Relaxed surfaces of BiInO3 (Pna21)

Miller indices refer to the conventional cell with roughly a = 6.0 Å, b = 5.6 Å, c = 8.4 Å. A slab's termination, or an adsorbate's site, needn't be the most stable one. Unless it was free, the lattice is the bulk crystal's, which may come from another functional.

A (310) slab (24 Bi, 24 In and 72 O atoms), relaxed in r2SCAN:
120
Lattice="8.4334 0 0 0 17.8961 0 0 0 26.9767" pbc="T T F"
O 6.577 17.794 7.327
Bi 8.222 16.607 7.396
Bi 4.081 7.147 8.319
O 4.489 9.296 8.421
O 6.571 11.86 8.375
O 2.777 11.974 8.368
O 4.32 1.812 8.634
O 0.666 0.185 8.687
O 7.576 15.111 8.67
In 6.422 9.901 8.928
In 2.462 10.018 8.947
In 6.141 0.901 9.015
O 2.919 5.177 9.002
O 2.244 7.885 9.046
In 2.535 0.899 9.121
O 6.42 4.933 9.09
Bi 8.366 12.657 9.108
Bi 8.225 3.934 9.245
O 0.369 10.451 9.348
O 7.242 8.076 9.532
Bi 4.184 12.541 9.839
Bi 4.115 3.715 10.014
O 4.529 14.705 10.005
O 7.167 2.321 10.278
O 3.142 17.254 10.292
O 2.204 2.569 10.352
O 4.509 6.978 10.416
In 6.524 15.25 10.502
O 6.612 17.397 10.489
O 0.264 5.476 10.644
In 6.566 6.383 10.625
In 2.234 6.32 10.678
In 2.629 15.304 10.83
O 2.345 13.219 10.941
O 3.044 10.381 10.978
O 7.33 13.252 10.963
O 6.507 10.172 11.08
Bi 8.418 9.122 11.179
O 0.557 15.87 11.19
Bi 0.138 0.071 11.291
O 3.016 4.696 11.947
Bi 4.197 8.85 12.037
O 4.566 2.127 12.1
O 6.473 4.768 12.224
Bi 4.32 17.805 12.196
O 2.349 7.701 12.274
O 7.235 7.393 12.434
In 6.631 11.751 12.427
In 6.585 2.659 12.457
O 0.399 11.056 12.528
In 2.441 11.726 12.545
In 2.358 2.653 12.553
O 4.6 12.381 12.578
O 6.642 15.413 12.724
O 2.353 0.52 12.917
O 0.293 3.104 12.914
O 3.124 15.642 12.854
Bi 0.16 14.451 13.004
O 7.332 0.63 13.135
Bi 8.344 5.405 13.141
Bi 4.128 5.2 13.836
O 3.115 9.975 13.841
Bi 4.377 14.05 13.972
O 4.51 7.501 14.063
O 6.569 10.085 14.06
O 7.341 12.859 14.123
O 2.425 13.088 14.252
In 6.575 7.952 14.424
O 0.384 16.12 14.399
In 6.657 16.775 14.431
O 4.616 17.445 14.448
O 3.018 3.212 14.543
In 2.369 7.946 14.52
In 2.414 16.75 14.55
O 6.565 2.904 14.702
O 2.257 5.838 14.753
Bi 0.104 10.696 14.78
Bi 8.414 1.755 14.939
O 0.35 8.478 14.877
O 7.232 5.909 15.03
Bi 4.354 10.534 15.686
Bi 4.202 1.483 15.797
O 4.773 12.632 15.787
O 2.29 0.433 15.897
O 7.26 0.224 15.999
O 3.114 15.249 16.014
O 6.561 15.282 16.035
In 6.846 13.198 16.147
In 6.45 4.285 16.299
O 4.481 5.129 16.332
In 2.349 4.222 16.352
O 2.396 11.104 16.488
In 2.308 13.251 16.474
O 0.293 3.628 16.56
O 6.42 8.036 16.624
O 2.95 8.284 16.699
O 7.359 11.247 16.685
Bi 8.331 6.89 16.963
O 0.312 13.796 16.971
Bi 8.4 15.96 17.137
O 3.025 2.529 17.445
O 4.585 0.154 17.628
Bi 4.008 6.671 17.732
O 6.46 2.721 17.931
O 2.203 5.672 17.887
In 6.752 9.706 17.855
Bi 4.149 15.844 17.869
In 6.679 0.587 18.03
In 2.206 0.704 18.048
O 7.136 5.428 17.975
In 1.924 9.704 17.962
O 0.103 8.793 18.343
O 4.883 10.42 18.29
O 3.359 13.39 18.306
O 0.272 1.309 18.556
O 6.994 16.527 18.609
O 2.354 16.641 18.602
Bi 8.298 3.459 18.658
Bi 4.006 11.894 19.58
O 2.36 10.707 19.65
